Relaxed surfaces of ZnMg2O3 (I4/mmm)

Miller indices refer to the conventional cell with roughly a = 3.0 Å, c = 12.7 Å. A slab's termination, or an adsorbate's site, needn't be the most stable one. Unless it was free, the lattice is the bulk crystal's, which may come from another functional.

A (001) slab (4 Mg, 6 O and 2 Zn atoms), relaxed in r2SCAN with the first 4 atoms held:
12
Lattice="2.9914 0 0 0 2.9914 0 0 0 24.8876" pbc="T T F"
Mg 0 0 11.394
O 1.496 1.496 11.364
O 0 0 13.493
Zn 1.496 1.496 13.493
O 1.496 1.496 7.145
Zn 0 0 7.17
O 0 0 9.291
Mg 1.496 1.496 9.257
Mg 0 0 15.6
O 1.496 1.496 15.618
O 0 0 17.729
Mg 1.496 1.496 17.69

A (110) slab (10 Mg, 15 O and 5 Zn atoms), relaxed in r2SCAN:
30
Lattice="4.2304 0 0 -2.1152 6.3334 0 0 0 22.7808" pbc="T T F"
O 2.115 0 7.1
Zn 0 0 7.157
O 0 2.116 7.16
Mg 2.115 2.097 7.199
Mg 0 4.237 7.199
O 2.115 4.218 7.16
Zn 2.115 0 9.247
O 0 0 9.278
Mg 0 2.095 9.281
O 2.115 2.129 9.281
O 0 4.204 9.281
Mg 2.115 4.239 9.281
Zn 0 0 11.39
O 2.115 0 11.39
O 0 2.132 11.39
Mg 2.115 2.094 11.39
Mg 0 4.24 11.39
O 2.115 4.201 11.39
O 0 0 13.503
Zn 2.115 0 13.533
Mg 0 2.095 13.5
O 2.115 2.129 13.5
O 0 4.204 13.5
Mg 2.115 4.239 13.5
Zn 0 0 15.623
O 0 2.116 15.621
Mg 2.115 2.097 15.582
Mg 0 4.237 15.582
O 2.115 4.218 15.621
O 2.115 0 15.681
